Relaxed structures: Pm-3n Nb3Au(110) on Pnma Na2S5(011)

3 cells of Nb3Au(110) on 1 of Na2S5(011), with [1-10] along [100]; the film is strained by +2.9% and −0.8% in the plane and −1.7% along its normal. The learned potential PET-MAD placed the film on the substrate, for up to three pairs of terminations. DFT then relaxed up to 6 Å on each side of the interface, with the rest of the substrate held and the rest of the film rigid, and the same atoms of each slab alone.

The interface (24 Au, 32 Na, 72 Nb and 80 S atoms), relaxed in r2SCAN+rVV10:
208
Lattice="7.5733 0 0 0 15.488 0 0 0 50.4" pbc="T T F"
S 6.461 11.017 7.436
S 5.112 3.135 7.595
S 4.283 5.028 7.733
S 7.165 12.923 7.685
Na 7.294 7.17 8.271
S 4.23 1.876 8.956
S 7.281 9.832 8.956
S 6.076 13.819 9.163
S 5.203 5.985 9.332
S 1.566 6.329 10.077
Na 4.173 12.025 10.113
S 2.261 14.192 10.126
Na 7.101 4.087 10.296
Na 7.517 0.325 10.467
Na 3.789 8.106 10.549
Na 3.392 4.192 10.609
S 6.038 9.826 10.602
Na 0.378 12.16 10.577
S 5.28 2.033 10.734
S 2.232 10.205 11.573
S 1.503 2.403 11.658
S 0.343 6.545 11.738
S 3.449 14.324 11.781
S 0.32 3.408 13.016
S 4.847 5.177 12.954
S 3.454 11.145 12.95
S 6.503 12.934 12.96
Na 3.783 1.382 13.09
Na 7.56 9.172 13.053
S 1.098 5.319 13.231
S 4.098 7.104 13.207
S 7.259 14.853 13.2
S 2.7 13.05 13.26
S 6.034 0.353 14.526
S 4.098 3.968 14.459
S 5.326 8.097 14.526
S 7.262 11.713 14.459
S 2.247 0.712 15.427
S 1.539 8.456 15.427
Na 7.179 6.203 15.526
Na 4.182 13.947 15.526
Na 0 2.426 15.766
Na 3.787 10.17 15.766
Na 3.392 6.394 16.005
Na 0.395 14.138 16.005
S 5.326 4.141 16.104
S 6.034 11.885 16.104
S 1.539 4.5 17.005
S 2.247 12.245 17.005
S 3.475 0.885 17.073
S 0.311 8.629 17.073
S 0.311 5.508 18.318
S 4.867 7.31 18.301
S 3.475 13.252 18.318
S 6.493 15.054 18.301
Na 3.787 3.49 18.431
Na 0 11.234 18.431
S 7.262 1.472 18.545
S 4.098 9.216 18.545
S 1.08 7.414 18.561
S 2.707 15.158 18.561
S 4.098 6.095 19.79
S 7.262 13.839 19.79
S 6.034 2.48 19.857
S 5.326 10.224 19.857
S 2.247 2.839 20.758
S 1.539 10.583 20.758
Na 4.182 0.586 20.857
Na 7.179 8.33 20.857
Na 0 4.553 21.097
Na 3.787 12.297 21.097
Na 0.395 0.777 21.336
Na 3.392 8.521 21.336
S 5.326 6.268 21.435
S 6.034 14.012 21.435
S 1.539 6.627 22.336
S 2.247 14.371 22.336
S 3.475 3.012 22.403
S 0.311 10.756 22.403
S 0.134 7.639 23.47
S 6.713 1.706 23.579
S 0.041 3.56 23.721
S 4.636 9.462 23.673
S 3.504 15.317 23.677
S 2.767 1.752 23.914
S 0.946 9.503 23.902
S 3.753 11.313 23.917
Na 4.571 5.594 24.042
Na 7.34 13.52 23.96
Na 1.47 6.001 25.137
S 7.348 0.591 25.188
S 4.063 8.177 25.195
S 4.886 12.328 25.322
S 6.774 4.492 25.369
Na 5.056 2.313 25.832
Na 6.381 10.04 26.11
S 3.28 4.424 26.315
Na 2.604 10.431 26.482
Na 1.106 2.709 26.558
Na 3.087 14.17 26.56
S 0.686 12.527 26.695
S 0.588 7.915 26.906
Na 3.239 7.099 27.653
S 5.643 0.106 27.799
S 4.282 4.474 28.532
S 4.575 9.773 28.479
S 7.534 12.942 28.63
S 7.522 7.073 28.705
S 2.149 0.865 28.787
S 0.736 3.916 29.159
S 3.631 12.787 29.317
Nb 4.449 1.23 29.471
S 0.767 10.017 29.505
Nb 5.745 14.222 29.811
Nb 5.662 5.99 29.922
Nb 5.971 11.444 29.965
Nb 6.024 3.513 30.107
Nb 6.066 8.692 30.069
Nb 2.918 4.662 30.512
Nb 3.152 10.123 30.492
Nb 1.263 12.398 30.623
Nb 1.201 7.605 30.728
Nb 2.954 14.922 30.659
Nb 1.324 2.221 30.772
Au 3.858 7.418 31.448
Au 0.16 15.158 31.633
Au 0.248 4.955 31.78
Au 3.965 2.34 31.872
Au 4.072 12.556 31.905
Au 0.206 10.047 31.992
Nb 6.794 2.18 32.506
Nb 4.945 4.881 32.52
Nb 6.783 7.42 32.526
Nb 4.936 9.903 32.517
Nb 6.846 12.621 32.536
Nb 4.876 15.218 32.521
Nb 2.194 6.126 33.438
Nb 2.09 0.964 33.473
Nb 2.012 3.549 33.488
Nb 2.163 8.681 33.479
Nb 2.156 11.313 33.534
Nb 2.005 13.891 33.452
Nb 6.798 4.804 34.417
Nb 4.919 7.388 34.377
Nb 6.804 15.169 34.377
Nb 5.018 2.304 34.459
Nb 6.756 10.025 34.479
Nb 4.996 12.591 34.46
Au 0.203 2.244 35.304
Au 3.996 4.826 35.297
Au 0.203 7.406 35.304
Au 3.996 9.989 35.297
Au 0.203 12.569 35.304
Au 3.996 15.152 35.297
Nb 3.014 2.248 36.181
Nb 1.191 4.823 36.177
Nb 3.014 7.411 36.181
Nb 1.191 9.986 36.177
Nb 3.014 12.573 36.181
Nb 1.191 15.149 36.177
Nb 5.88 0.961 37.111
Nb 5.886 3.543 37.111
Nb 5.88 6.124 37.111
Nb 5.886 8.706 37.111
Nb 5.88 11.287 37.111
Nb 5.886 13.868 37.111
Nb 1.182 2.245 38.039
Nb 3.017 4.825 38.042
Nb 1.182 7.408 38.039
Nb 3.017 9.988 38.042
Nb 1.182 12.57 38.039
Nb 3.017 15.151 38.042
Au 3.994 2.244 38.912
Au 0.205 4.826 38.903
Au 3.994 7.407 38.912
Au 0.205 9.988 38.903
Au 3.994 12.57 38.912
Au 0.205 15.151 38.903
Nb 6.756 2.247 39.841
Nb 5.021 4.827 39.84
Nb 6.756 7.409 39.841
Nb 5.021 9.99 39.84
Nb 6.756 12.572 39.841
Nb 5.021 15.152 39.84
Nb 2.097 0.96 40.69
Nb 2.096 3.539 40.689
Nb 2.097 6.122 40.69
Nb 2.096 8.702 40.689
Nb 2.097 11.285 40.69
Nb 2.096 13.864 40.689
Nb 4.888 2.246 41.638
Nb 6.883 4.824 41.635
Nb 4.888 7.409 41.638
Nb 6.883 9.987 41.635
Nb 4.888 12.571 41.638
Nb 6.883 15.149 41.635
Au 0.139 2.24 42.509
Au 4.057 4.825 42.504
Au 0.139 7.403 42.509
Au 4.057 9.988 42.504
Au 0.139 12.566 42.509
Au 4.057 15.15 42.504
Nb 2.889 2.243 43.17
Nb 1.307 4.823 43.171
Nb 2.889 7.406 43.17
Nb 1.307 9.986 43.171
Nb 2.889 12.568 43.17
Nb 1.307 15.149 43.171

The strained slab of Pm-3n Nb3Au(110) alone (24 Au and 72 Nb atoms), relaxed in r2SCAN+rVV10:
96
Lattice="7.5733 0 0 0 15.488 0 0 0 26.88" pbc="T T F"
Nb 5.798 0.939 6.935
Nb 5.834 6.181 6.927
Nb 5.83 8.681 6.932
Nb 5.791 13.924 6.929
Nb 5.811 3.561 7.083
Nb 5.814 11.305 7.084
Nb 1.074 2.28 7.611
Nb 2.978 4.838 7.614
Nb 1.091 7.434 7.626
Nb 2.977 10.023 7.614
Nb 1.073 12.583 7.61
Nb 2.963 15.177 7.627
Au 3.792 2.248 8.319
Au 0.261 4.871 8.318
Au 3.815 7.429 8.3
Au 0.259 9.992 8.319
Au 3.789 12.614 8.318
Au 0.24 15.173 8.302
Nb 6.776 2.263 9.315
Nb 4.855 4.855 9.315
Nb 6.776 7.431 9.325
Nb 4.854 10.006 9.315
Nb 6.775 12.598 9.316
Nb 4.855 15.174 9.323
Nb 2.024 3.558 10.246
Nb 2.027 11.301 10.248
Nb 2.022 0.974 10.263
Nb 2.032 6.14 10.264
Nb 2.029 8.718 10.26
Nb 2.019 13.884 10.263
Nb 4.831 2.264 11.12
Nb 6.792 4.85 11.124
Nb 4.837 7.43 11.128
Nb 6.792 10.006 11.124
Nb 4.831 12.595 11.12
Nb 6.784 15.173 11.134
Au 0.13 2.264 12.085
Au 3.923 4.847 12.077
Au 0.13 7.427 12.085
Au 3.923 10.01 12.077
Au 0.13 12.59 12.085
Au 3.923 15.172 12.077
Nb 2.941 2.269 12.962
Nb 1.118 4.844 12.957
Nb 2.941 7.431 12.962
Nb 1.118 10.007 12.957
Nb 2.941 12.594 12.962
Nb 1.118 15.169 12.957
Nb 5.807 0.982 13.892
Nb 5.813 3.564 13.892
Nb 5.807 6.145 13.892
Nb 5.813 8.726 13.892
Nb 5.807 11.307 13.892
Nb 5.813 13.889 13.892
Nb 1.109 2.266 14.819
Nb 2.944 4.846 14.823
Nb 1.109 7.428 14.819
Nb 2.944 10.009 14.823
Nb 1.109 12.591 14.819
Nb 2.944 15.171 14.823
Au 3.921 2.265 15.693
Au 0.132 4.846 15.683
Au 3.921 7.428 15.693
Au 0.132 10.009 15.683
Au 3.921 12.59 15.693
Au 0.132 15.172 15.683
Nb 6.684 2.268 16.622
Nb 4.948 4.848 16.62
Nb 6.684 7.43 16.622
Nb 4.948 10.01 16.62
Nb 6.684 12.593 16.622
Nb 4.948 15.173 16.62
Nb 2.024 0.98 17.471
Nb 2.023 3.56 17.469
Nb 2.024 6.143 17.471
Nb 2.023 8.722 17.469
Nb 2.024 11.306 17.471
Nb 2.023 13.885 17.469
Nb 4.815 2.267 18.419
Nb 6.81 4.845 18.415
Nb 4.815 7.429 18.419
Nb 6.81 10.007 18.415
Nb 4.815 12.592 18.419
Nb 6.81 15.17 18.415
Au 0.066 2.261 19.29
Au 3.984 4.845 19.284
Au 0.066 7.424 19.29
Au 3.984 10.008 19.284
Au 0.066 12.586 19.29
Au 3.984 15.171 19.284
Nb 2.816 2.264 19.951
Nb 1.234 4.844 19.951
Nb 2.816 7.426 19.951
Nb 1.234 10.006 19.951
Nb 2.816 12.589 19.951
Nb 1.234 15.169 19.951

The interface (24 Au, 32 Na, 72 Nb and 80 S atoms), relaxed in r2SCAN+rVV10:
208
Lattice="7.5733 0 0 0 15.488 0 0 0 50.4" pbc="T T F"
S 6.461 11.017 7.242
S 5.112 3.135 7.401
S 4.283 5.028 7.539
S 7.165 12.923 7.491
Na 7.294 7.17 8.077
S 4.23 1.876 8.762
S 7.281 9.832 8.762
S 6.076 13.819 8.969
S 5.203 5.985 9.138
S 1.566 6.329 9.883
Na 4.173 12.025 9.919
S 2.261 14.192 9.932
Na 7.101 4.087 10.102
Na 7.517 0.325 10.272
Na 3.392 4.192 10.415
Na 3.789 8.106 10.355
S 6.038 9.826 10.408
Na 0.378 12.16 10.383
S 5.28 2.033 10.54
S 2.232 10.205 11.379
S 1.503 2.403 11.464
S 0.343 6.545 11.544
S 3.449 14.324 11.587
S 0.32 3.408 12.822
S 4.847 5.177 12.76
S 3.454 11.145 12.756
S 6.503 12.934 12.765
Na 3.783 1.382 12.896
Na 7.56 9.172 12.858
S 1.098 5.319 13.037
S 4.098 7.104 13.013
S 7.259 14.853 13.006
S 2.7 13.05 13.066
S 6.034 0.353 14.332
S 4.098 3.968 14.265
S 5.326 8.097 14.332
S 7.262 11.713 14.265
S 2.247 0.712 15.233
S 1.539 8.456 15.233
Na 7.179 6.203 15.332
Na 4.182 13.947 15.332
Na 0 2.426 15.572
Na 3.787 10.17 15.572
Na 3.392 6.394 15.811
Na 0.395 14.138 15.811
S 5.326 4.141 15.91
S 6.034 11.885 15.91
S 1.539 4.5 16.811
S 2.247 12.245 16.811
S 3.475 0.885 16.878
S 0.311 8.629 16.878
S 0.311 5.508 18.123
S 4.867 7.31 18.107
S 3.475 13.252 18.123
S 6.493 15.054 18.107
Na 3.787 3.49 18.237
Na 0 11.234 18.237
S 7.262 1.472 18.351
S 1.08 7.414 18.367
S 4.098 9.216 18.351
S 2.707 15.158 18.367
S 4.098 6.095 19.596
S 7.262 13.839 19.596
S 6.034 2.48 19.663
S 5.326 10.224 19.663
S 2.247 2.839 20.564
S 1.539 10.583 20.564
Na 4.182 0.586 20.663
Na 7.179 8.33 20.663
Na 0 4.553 20.903
Na 3.787 12.297 20.903
Na 0.395 0.777 21.142
Na 3.392 8.521 21.142
S 5.326 6.268 21.241
S 6.034 14.012 21.241
S 1.539 6.627 22.142
S 2.247 14.371 22.142
S 3.475 3.012 22.209
S 0.311 10.756 22.209
S 6.555 1.661 23.515
S 7.367 3.565 23.541
S 0.324 7.626 23.48
S 4.787 9.546 23.464
S 3.473 15.343 23.5
Na 3.744 5.605 23.571
S 2.756 1.793 23.735
S 1.097 9.538 23.698
Na 0.05 13.359 23.719
S 4.021 11.436 23.804
S 6.218 4.763 24.751
S 4 8.232 24.874
S 7.388 0.531 25.091
S 5.275 12.392 25.156
Na 7.062 10.426 25.872
Na 4.533 2.901 25.961
Na 0.977 3.017 25.958
S 2.747 4.961 25.966
Na 0.53 6.48 26.174
S 1.489 12.33 26.319
Na 3.655 14.299 26.381
S 5.331 8.309 26.489
S 6.076 0.542 26.697
Na 3.521 10.486 26.872
Na 4.485 5.935 27.634
S 0.413 9.058 28.132
S 0.248 12.566 28.055
S 0.188 4.225 28.258
S 3.472 2.98 28.947
S 4.518 15.422 29.068
S 1.456 0.177 29.27
Au 6.066 2.742 29.264
Au 5.639 13.048 29.312
Au 6.178 7.98 29.472
S 2.468 6.059 29.734
S 2.568 10.848 29.678
Nb 7.101 10.765 29.783
Nb 1.261 2.6 29.884
Nb 6.761 0.15 29.982
Nb 1.708 8.359 30.108
Nb 1.551 13.283 30.074
Nb 6.816 5.326 30.21
Nb 4.145 4.321 30.943
Nb 4.185 1.639 31.044
Nb 4.258 9.414 31.025
Nb 4.294 6.9 31.158
Nb 4.133 11.924 31.255
Nb 4.119 14.502 31.304
Nb 1.329 0.314 31.831
Nb 7.117 13.256 31.792
Nb 7.05 2.979 31.88
Nb 1.286 5.589 31.858
Nb 1.272 10.646 31.865
Nb 7.227 8.081 31.99
Au 2.242 2.974 32.71
Au 6.171 0.367 32.807
Au 6.142 10.669 32.768
Au 6.094 5.513 32.92
Au 2.383 8.14 32.904
Au 2.21 13.258 32.935
Nb 5.101 2.915 33.636
Nb 3.254 0.421 33.708
Nb 3.253 5.482 33.695
Nb 5.183 8.127 33.734
Nb 3.272 10.7 33.732
Nb 5.204 13.261 33.71
Nb 0.459 1.671 34.605
Nb 0.453 6.829 34.611
Nb 0.374 11.962 34.642
Nb 0.414 4.218 34.658
Nb 0.41 9.393 34.67
Nb 0.387 14.569 34.668
Nb 5.125 0.349 35.574
Nb 3.289 2.929 35.577
Nb 5.125 5.511 35.574
Nb 3.289 8.091 35.577
Nb 5.125 10.674 35.574
Nb 3.289 13.254 35.577
Au 6.098 2.93 36.45
Au 6.098 8.093 36.45
Au 6.098 13.255 36.45
Au 2.317 0.347 36.457
Au 2.317 5.51 36.457
Au 2.317 10.673 36.457
Nb 7.079 0.352 37.334
Nb 1.329 2.927 37.33
Nb 7.079 5.514 37.334
Nb 1.329 8.089 37.33
Nb 7.079 10.677 37.334
Nb 1.329 13.252 37.33
Nb 4.207 1.647 38.264
Nb 4.213 4.228 38.264
Nb 4.207 6.809 38.264
Nb 4.213 9.39 38.264
Nb 4.207 11.972 38.264
Nb 4.213 14.553 38.264
Nb 1.358 0.351 39.227
Nb 1.358 5.513 39.227
Nb 1.358 10.676 39.227
Nb 7.051 2.934 39.257
Nb 7.051 8.096 39.257
Nb 7.051 13.259 39.257
Au 6.099 0.352 39.996
Au 2.348 2.93 40.017
Au 6.099 5.515 39.996
Au 2.348 8.092 40.017
Au 6.099 10.677 39.996
Au 2.348 13.255 40.017
Nb 3.398 0.349 40.979
Nb 3.398 5.512 40.979
Nb 3.398 10.674 40.979
Nb 5.115 2.936 41.168
Nb 5.115 8.098 41.168
Nb 5.115 13.261 41.168
Nb 0.413 1.645 41.79
Nb 0.413 4.233 41.787
Nb 0.413 6.808 41.79
Nb 0.413 9.396 41.787
Nb 0.413 11.971 41.79
Nb 0.413 14.559 41.787
Nb 5.306 0.359 42.668
Nb 3.143 2.928 42.73
Nb 5.306 5.521 42.668
Nb 3.143 8.09 42.73
Nb 5.306 10.684 42.668
Nb 3.143 13.253 42.73
Au 2.409 0.343 43.504
Au 2.409 5.506 43.504
Au 2.409 10.668 43.504

The strained slab of Pm-3n Nb3Au(110) alone (24 Au and 72 Nb atoms), relaxed in r2SCAN+rVV10:
96
Lattice="7.5733 0 0 0 15.488 0 0 0 28" pbc="T T F"
Au 6.705 2.967 6.974
Au 6.705 8.13 6.974
Au 6.705 13.292 6.974
Nb 7.396 0.386 7.704
Nb 7.396 5.548 7.704
Nb 7.396 10.711 7.704
Nb 2.094 2.965 7.79
Nb 2.094 8.128 7.79
Nb 2.094 13.291 7.79
Nb 4.726 1.676 8.655
Nb 4.727 4.252 8.652
Nb 4.726 6.838 8.655
Nb 4.727 9.415 8.652
Nb 4.726 12.001 8.655
Nb 4.727 14.577 8.652
Nb 1.846 0.381 9.275
Nb 1.846 5.544 9.275
Nb 1.846 10.706 9.275
Nb 0.153 2.962 9.484
Nb 0.153 8.124 9.484
Nb 0.153 13.287 9.484
Au 6.692 0.379 10.414
Au 6.692 5.542 10.414
Au 6.692 10.705 10.414
Au 2.827 2.963 10.454
Au 2.827 8.125 10.454
Au 2.827 13.288 10.454
Nb 3.839 0.38 11.179
Nb 5.662 2.961 11.221
Nb 3.839 5.543 11.179
Nb 5.662 8.124 11.221
Nb 3.839 10.706 11.179
Nb 5.662 13.287 11.221
Nb 0.956 1.681 12.197
Nb 0.954 4.245 12.201
Nb 0.956 6.844 12.197
Nb 0.954 9.408 12.201
Nb 0.956 12.007 12.197
Nb 0.954 14.571 12.201
Nb 5.671 0.38 13.116
Nb 3.836 2.96 13.119
Nb 5.671 5.543 13.116
Nb 3.836 8.123 13.119
Nb 5.671 10.705 13.116
Nb 3.836 13.286 13.119
Au 2.863 0.379 13.999
Au 6.644 2.961 13.991
Au 2.863 5.541 13.999
Au 6.644 8.124 13.991
Au 2.863 10.704 13.999
Au 6.644 13.287 13.991
Nb 0.052 0.383 14.876
Nb 1.875 2.958 14.872
Nb 0.052 5.546 14.876
Nb 1.875 8.121 14.872
Nb 0.052 10.708 14.876
Nb 1.875 13.284 14.872
Nb 4.754 1.678 15.806
Nb 4.759 4.259 15.806
Nb 4.754 6.841 15.806
Nb 4.759 9.421 15.806
Nb 4.754 12.003 15.806
Nb 4.759 14.584 15.806
Nb 1.904 0.382 16.769
Nb 0.024 2.965 16.799
Nb 1.904 5.545 16.769
Nb 0.024 8.128 16.799
Nb 1.904 10.707 16.769
Nb 0.024 13.29 16.799
Au 6.645 0.383 17.538
Au 6.645 5.546 17.538
Au 6.645 10.709 17.538
Au 2.894 2.961 17.558
Au 2.894 8.124 17.558
Au 2.894 13.286 17.558
Nb 3.944 0.38 18.521
Nb 3.944 5.543 18.521
Nb 3.944 10.706 18.521
Nb 5.661 2.967 18.71
Nb 5.661 8.129 18.71
Nb 5.661 13.292 18.71
Nb 0.959 1.677 19.332
Nb 0.959 4.265 19.329
Nb 0.959 6.839 19.332
Nb 0.959 9.427 19.329
Nb 0.959 12.002 19.332
Nb 0.959 14.59 19.329
Nb 5.852 0.39 20.21
Nb 5.852 5.553 20.21
Nb 5.852 10.715 20.21
Nb 3.689 2.959 20.272
Nb 3.689 8.122 20.272
Nb 3.689 13.284 20.272
Au 2.956 0.374 21.046
Au 2.956 5.537 21.046
Au 2.956 10.7 21.046

The interface (24 Au, 32 Na, 72 Nb and 80 S atoms), relaxed in r2SCAN+rVV10:
208
Lattice="7.5733 0 0 0 15.488 0 0 0 50.4" pbc="T T F"
S 6.461 11.017 7.234
S 5.112 3.135 7.393
S 4.283 5.028 7.531
S 7.165 12.923 7.483
Na 7.294 7.17 8.069
S 4.23 1.876 8.754
S 7.281 9.832 8.754
S 6.076 13.819 8.961
S 5.203 5.985 9.13
S 1.566 6.329 9.875
Na 4.173 12.025 9.911
S 2.261 14.192 9.924
Na 7.101 4.087 10.094
Na 7.517 0.325 10.265
Na 3.789 8.106 10.347
Na 3.392 4.192 10.407
S 6.038 9.826 10.4
Na 0.378 12.16 10.375
S 5.28 2.033 10.532
S 2.232 10.205 11.371
S 1.503 2.403 11.456
S 0.343 6.545 11.536
S 3.449 14.324 11.579
S 3.454 11.145 12.748
S 0.32 3.408 12.814
S 4.847 5.177 12.752
S 6.503 12.934 12.757
Na 3.783 1.382 12.888
Na 7.56 9.172 12.851
S 1.098 5.319 13.029
S 4.098 7.104 13.005
S 7.259 14.853 12.998
S 2.7 13.05 13.058
S 6.034 0.353 14.324
S 4.098 3.968 14.257
S 5.326 8.097 14.324
S 7.262 11.713 14.257
S 2.247 0.712 15.225
S 1.539 8.456 15.225
Na 7.179 6.203 15.324
Na 4.182 13.947 15.324
Na 0 2.426 15.564
Na 3.787 10.17 15.564
Na 3.392 6.394 15.803
Na 0.395 14.138 15.803
S 5.326 4.141 15.902
S 6.034 11.885 15.902
S 1.539 4.5 16.803
S 2.247 12.245 16.803
S 3.475 0.885 16.87
S 0.311 8.629 16.87
S 0.311 5.508 18.115
S 4.867 7.31 18.099
S 3.475 13.252 18.115
S 6.493 15.054 18.099
Na 3.787 3.49 18.229
Na 0 11.234 18.229
S 7.262 1.472 18.343
S 4.098 9.216 18.343
S 1.08 7.414 18.359
S 2.707 15.158 18.359
S 4.098 6.095 19.588
S 7.262 13.839 19.588
S 6.034 2.48 19.655
S 5.326 10.224 19.655
S 2.247 2.839 20.556
S 1.539 10.583 20.556
Na 4.182 0.586 20.655
Na 7.179 8.33 20.655
Na 0 4.553 20.895
Na 3.787 12.297 20.895
Na 0.395 0.777 21.134
Na 3.392 8.521 21.134
S 5.326 6.268 21.233
S 6.034 14.012 21.233
S 1.539 6.627 22.134
S 2.247 14.371 22.134
S 3.475 3.012 22.201
S 0.311 10.756 22.201
S 6.488 1.753 23.345
S 0.338 7.631 23.496
S 4.843 9.455 23.486
S 3.473 15.359 23.469
S 7.447 3.596 23.565
Na 3.856 5.684 23.584
Na 7.516 13.393 23.56
S 2.705 1.779 23.695
S 1.089 9.557 23.714
S 3.969 11.324 23.68
S 6.3 4.793 24.788
S 7.123 0.483 24.874
S 5.134 12.436 24.973
S 4.238 8.278 25.102
Na 4.533 2.827 25.635
S 1.269 12.763 25.929
S 2.678 4.75 25.996
Na 7.033 10.731 26.011
Na 0.597 2.791 26.225
Na 0.53 6.522 26.172
Na 3.598 14.496 26.277
S 5.939 0.776 26.525
Na 3.271 10.788 26.488
S 5.722 8.41 26.557
S 7.497 13.359 27.425
S 3.66 4.26 27.815
S 1.955 1.117 28.079
S 2.43 7.256 28.341
Na 5.33 6.403 28.381
S 0.271 4.424 28.522
S 0.689 10.072 28.501
S 2.976 12.817 28.705
Nb 2.383 5.192 29.649
Nb 0.661 12.686 29.6
S 5.499 1.225 29.65
Nb 0.867 2.485 29.781
Nb 2.423 15.057 29.801
Nb 0.786 7.977 29.894
Nb 2.53 10.568 29.975
Au 3.615 7.697 30.702
Au 3.503 2.614 30.78
Au 7.222 5.244 30.774
Au 7.113 10.328 30.819
Au 7.377 15.364 30.758
Au 3.771 12.821 31.024
Nb 6.362 2.532 31.548
Nb 4.509 15.469 31.535
Nb 4.374 5.103 31.628
Nb 6.39 7.673 31.651
Nb 4.479 10.193 31.706
Nb 6.503 12.907 31.72
Nb 1.609 3.815 32.441
Nb 1.63 8.952 32.447
Nb 1.677 1.241 32.488
Nb 1.7 6.389 32.527
Nb 1.63 14.176 32.493
Nb 1.602 11.537 32.558
Nb 4.608 2.534 33.447
Nb 6.287 5.114 33.421
Nb 4.514 7.655 33.381
Nb 6.295 15.463 33.444
Nb 6.327 10.31 33.452
Nb 4.609 12.859 33.534
Au 7.368 2.533 34.317
Au 7.321 7.701 34.34
Au 3.521 15.422 34.316
Au 3.523 5.078 34.36
Au 3.53 10.266 34.352
Au 7.363 12.874 34.405
Nb 2.563 2.528 35.232
Nb 0.74 5.103 35.227
Nb 2.563 7.691 35.232
Nb 0.74 10.266 35.227
Nb 2.563 12.854 35.232
Nb 0.74 15.429 35.227
Nb 5.429 1.241 36.161
Nb 5.435 3.823 36.162
Nb 5.429 6.404 36.161
Nb 5.435 8.986 36.162
Nb 5.429 11.567 36.161
Nb 5.435 14.149 36.162
Nb 0.731 2.525 37.089
Nb 2.566 5.105 37.092
Nb 0.731 7.688 37.089
Nb 2.566 10.268 37.092
Nb 0.731 12.851 37.089
Nb 2.566 15.431 37.092
Au 3.538 2.524 37.972
Au 7.331 5.106 37.965
Au 3.538 7.687 37.972
Au 7.331 10.269 37.965
Au 3.538 12.849 37.972
Au 7.331 15.432 37.965
Nb 6.366 2.527 38.886
Nb 4.511 5.107 38.881
Nb 6.366 7.69 38.886
Nb 4.511 10.27 38.881
Nb 6.366 12.852 38.886
Nb 4.511 15.432 38.881
Nb 1.644 1.24 39.77
Nb 1.645 3.821 39.767
Nb 1.644 6.403 39.77
Nb 1.645 8.983 39.767
Nb 1.644 11.566 39.77
Nb 1.645 14.146 39.767
Nb 4.495 2.526 40.698
Nb 6.378 5.108 40.699
Nb 4.495 7.689 40.698
Nb 6.378 10.271 40.699
Nb 4.495 12.852 40.698
Nb 6.378 15.433 40.699
Au 3.48 5.108 41.647
Au 3.48 10.271 41.647
Au 3.48 15.433 41.647
Au 7.392 2.528 41.661
Au 7.392 7.69 41.661
Au 7.392 12.853 41.661
Nb 2.571 2.531 42.322
Nb 0.729 5.113 42.322
Nb 2.571 7.694 42.322
Nb 0.729 10.276 42.322
Nb 2.571 12.856 42.322
Nb 0.729 15.439 42.322
Nb 5.426 1.243 43.109
Nb 5.432 3.829 43.109
Nb 5.426 6.406 43.109
Nb 5.432 8.991 43.109
Nb 5.426 11.569 43.109
Nb 5.432 14.154 43.109

The strained slab of Pm-3n Nb3Au(110) alone (24 Au and 72 Nb atoms), relaxed in r2SCAN+rVV10:
96
Lattice="7.5733 0 0 0 15.488 0 0 0 26.88" pbc="T T F"
Nb 2.099 0.291 6.926
Nb 0.478 2.871 6.927
Nb 2.099 5.454 6.926
Nb 0.478 8.034 6.927
Nb 2.099 10.616 6.926
Nb 0.478 13.196 6.927
Au 6.896 0.29 7.581
Au 3.253 2.873 7.579
Au 6.896 5.453 7.581
Au 3.253 8.035 7.579
Au 6.896 10.616 7.581
Au 3.253 13.198 7.579
Nb 4.132 0.291 8.445
Nb 6.017 2.871 8.445
Nb 4.132 5.454 8.445
Nb 6.017 8.033 8.445
Nb 4.132 10.616 8.445
Nb 6.017 13.196 8.445
Nb 1.289 1.581 9.347
Nb 1.287 4.163 9.346
Nb 1.289 6.744 9.347
Nb 1.287 9.325 9.346
Nb 1.289 11.907 9.347
Nb 1.287 14.488 9.346
Nb 5.921 0.288 10.273
Nb 4.228 2.872 10.271
Nb 5.921 5.451 10.273
Nb 4.228 8.034 10.271
Nb 5.921 10.614 10.273
Nb 4.228 13.197 10.271
Au 3.147 0.29 11.168
Au 7.002 2.868 11.17
Au 3.147 5.453 11.168
Au 7.002 8.031 11.17
Au 3.147 10.616 11.168
Au 7.002 13.194 11.17
Nb 0.379 0.285 12.063
Nb 2.202 2.873 12.067
Nb 0.379 5.448 12.063
Nb 2.202 8.035 12.067
Nb 0.379 10.61 12.063
Nb 2.202 13.198 12.067
Nb 5.068 1.586 12.997
Nb 5.073 4.168 12.997
Nb 5.068 6.748 12.997
Nb 5.073 9.33 12.997
Nb 5.068 11.911 12.997
Nb 5.073 14.493 12.997
Nb 2.205 0.287 13.928
Nb 0.369 2.87 13.925
Nb 2.205 5.45 13.928
Nb 0.369 8.032 13.925
Nb 2.205 10.612 13.928
Nb 0.369 13.195 13.925
Au 6.97 0.288 14.8
Au 3.177 2.868 14.808
Au 6.97 5.451 14.8
Au 3.177 8.031 14.808
Au 6.97 10.614 14.8
Au 3.177 13.194 14.808
Nb 4.15 0.289 15.717
Nb 6.005 2.871 15.721
Nb 4.15 5.451 15.717
Nb 6.005 8.034 15.721
Nb 4.15 10.614 15.717
Nb 6.005 13.197 15.721
Nb 1.283 1.585 16.606
Nb 1.284 4.165 16.603
Nb 1.283 6.747 16.606
Nb 1.284 9.328 16.603
Nb 1.283 11.91 16.606
Nb 1.284 14.491 16.603
Nb 6.017 0.29 17.535
Nb 4.133 2.871 17.533
Nb 6.017 5.452 17.535
Nb 4.133 8.033 17.533
Nb 6.017 10.615 17.535
Nb 4.133 13.196 17.533
Au 3.119 0.29 18.483
Au 7.031 2.872 18.496
Au 3.119 5.452 18.483
Au 7.031 8.035 18.496
Au 3.119 10.615 18.483
Au 7.031 13.197 18.496
Nb 0.368 0.295 19.158
Nb 2.21 2.875 19.157
Nb 0.368 5.458 19.158
Nb 2.21 8.038 19.157
Nb 0.368 10.62 19.158
Nb 2.21 13.201 19.157
Nb 5.065 1.588 19.945
Nb 5.071 4.173 19.944
Nb 5.065 6.75 19.945
Nb 5.071 9.336 19.944
Nb 5.065 11.913 19.945
Nb 5.071 14.498 19.944
